Relaxed structures: Fm-3m Al(111) on Cmc21 Si2N2O(100)

4 cells of Al(111) on 1 of Si2N2O(100), with [1-21] along [001]; the film is strained by −0.5% and −2.4% in the plane and +1.4% along its normal. The learned potential PET-MAD placed the film on the substrate, for up to three pairs of terminations. DFT then relaxed up to 6 Å on each side of the interface, with the rest of the substrate held and the rest of the film rigid, and the same atoms of each slab alone.

The strained slab of Fm-3m Al(111) alone (Al24), relaxed in r2SCAN+rVV10:
24
Lattice="4.8488 0 0 0 5.4893 0 0 0 25.6" pbc="T T F"
Al 0.387 1.244 6.976
Al 2.811 2.616 6.976
Al 0.387 3.989 6.976
Al 2.811 5.361 6.976
Al 3.629 1.251 9.315
Al 1.204 2.623 9.315
Al 3.629 3.996 9.315
Al 1.204 5.368 9.315
Al 2.022 1.256 11.636
Al 4.446 2.628 11.636
Al 2.022 4 11.636
Al 4.446 5.373 11.636
Al 0.405 1.256 13.963
Al 2.83 2.628 13.963
Al 0.405 4 13.963
Al 2.83 5.373 13.963
Al 3.647 1.251 16.284
Al 1.223 2.623 16.284
Al 3.647 3.995 16.284
Al 1.223 5.368 16.284
Al 2.041 1.244 18.624
Al 4.465 2.616 18.624
Al 2.041 3.989 18.624
Al 4.465 5.361 18.624
